Relaxed surfaces of PaMg2N3 (C2/m)

Miller indices refer to the conventional cell with roughly a = 5.8 Å, b = 10.1 Å, c = 5.5 Å, beta = 110.4°. A slab's termination, or an adsorbate's site, needn't be the most stable one. Unless it was free, the lattice is the bulk crystal's, which may come from another functional.

A (10-1) slab (20 Mg, 30 N and 10 Pa atoms), relaxed in r2SCAN:
60
Lattice="6.5033 0 0 0 10.0506 0 0 0 24.8802" pbc="T T F"
Pa 0.016 1.746 7.665
Pa 0.016 8.304 7.665
N 1.542 0 7.825
N 5.013 0 7.767
N 4.877 3.236 7.913
N 1.497 3.318 7.868
N 1.497 6.732 7.868
N 4.877 6.815 7.913
Mg 3.169 1.629 8.006
Mg 0.004 5.025 7.979
Mg 2.914 5.025 7.983
Mg 3.169 8.422 8.006
N 6.357 1.701 9.939
N 6.357 8.349 9.939
Mg 4.834 0 10.043
Mg 1.432 0 10.082
Pa 4.766 3.33 10.129
Mg 1.473 3.393 10.144
Mg 1.473 6.657 10.144
Pa 4.766 6.721 10.129
N 3.159 1.68 10.184
N 3.158 5.025 10.162
N 6.34 5.025 10.188
N 3.159 8.371 10.184
N 1.375 0 12.399
Pa 3.022 1.647 12.44
Mg 6.274 1.554 12.44
N 4.638 3.27 12.4
Mg 3.022 5.025 12.44
Mg 6.274 5.025 12.44
N 4.638 6.781 12.4
Pa 3.022 8.404 12.44
Mg 6.274 8.496 12.44
N 4.67 0 12.481
N 1.406 3.27 12.48
N 1.406 6.781 12.48
N 2.885 1.68 14.696
Mg 4.572 3.393 14.736
N 2.887 5.025 14.718
N 6.207 5.025 14.693
Mg 4.572 6.657 14.736
N 2.885 8.371 14.696
Mg 1.211 0 14.837
Mg 4.612 0 14.798
Pa 1.278 3.33 14.752
Pa 1.278 6.721 14.752
N 6.191 1.701 14.941
N 6.191 8.349 14.941
Mg 2.876 1.629 16.874
Mg 3.13 5.025 16.898
Mg 6.041 5.025 16.902
Mg 2.876 8.422 16.874
N 1.168 3.236 16.967
N 4.548 3.318 17.012
N 4.548 6.732 17.012
N 1.168 6.815 16.967
N 1.031 0 17.113
N 4.502 0 17.055
Pa 6.028 1.746 17.215
Pa 6.028 8.304 17.215

A (131) slab (20 Mg, 30 N and 10 Pa atoms), relaxed in r2SCAN:
60
Lattice="7.3019 0 0 -2.6482 8.9043 0 0 0 24.9677" pbc="T T F"
Pa 5.793 1.78 7.681
Pa 1.526 7.604 7.686
N 3.689 0.906 7.821
N 3.668 8.493 7.797
N 0.658 2.371 7.941
N 5.173 3.843 7.89
N 2.247 5.496 7.922
N -0.567 6.9 7.897
Mg 1.307 0.069 8.038
Mg 2.955 3.139 7.986
Mg -0.035 4.707 8.019
Mg 4.663 6.032 8.022
N 5.873 1.676 10.02
N 1.677 7.563 9.957
Mg -0.573 6.854 10.114
Mg 3.813 8.357 10.092
N 1.413 0.178 10.215
Mg 3.75 0.889 10.157
Pa 0.751 2.391 10.178
N 2.926 3.17 10.182
Mg 5.179 3.815 10.178
N 0.186 4.603 10.201
Pa 2.322 5.396 10.154
N 4.531 6.082 10.205
Mg 5.869 1.551 12.44
Pa 1.513 0.11 12.485
N 3.739 0.786 12.49
N 0.871 2.312 12.46
Mg 3.074 3.086 12.484
N 5.276 3.86 12.508
Mg 0.279 4.621 12.528
N 2.409 5.385 12.478
Pa 4.634 6.062 12.483
N -0.485 6.825 12.487
Mg 1.75 7.538 12.484
N 3.984 8.251 12.481
N 1.616 0.09 14.762
Pa 3.825 0.775 14.814
N 5.961 1.569 14.767
Mg 0.968 2.356 14.79
N 3.221 3.002 14.786
Pa 5.396 3.78 14.79
Mg 2.398 5.283 14.811
N 4.735 5.994 14.752
N 0.275 4.495 14.948
Mg -0.314 6.719 14.876
Mg 4.072 8.222 14.853
N 1.822 7.513 15.011
Mg 1.484 0.14 16.946
Mg 6.182 1.464 16.949
Mg 4.84 6.102 16.93
N 3.9 0.675 17.046
Mg 3.192 3.033 16.981
N 5.489 3.8 17.027
N 0.974 2.329 17.078
N 2.458 5.266 17.147
N 4.066 8.176 17.07
N -0.169 6.583 17.17
Pa 0.354 4.391 17.286
Pa 1.973 7.472 17.282
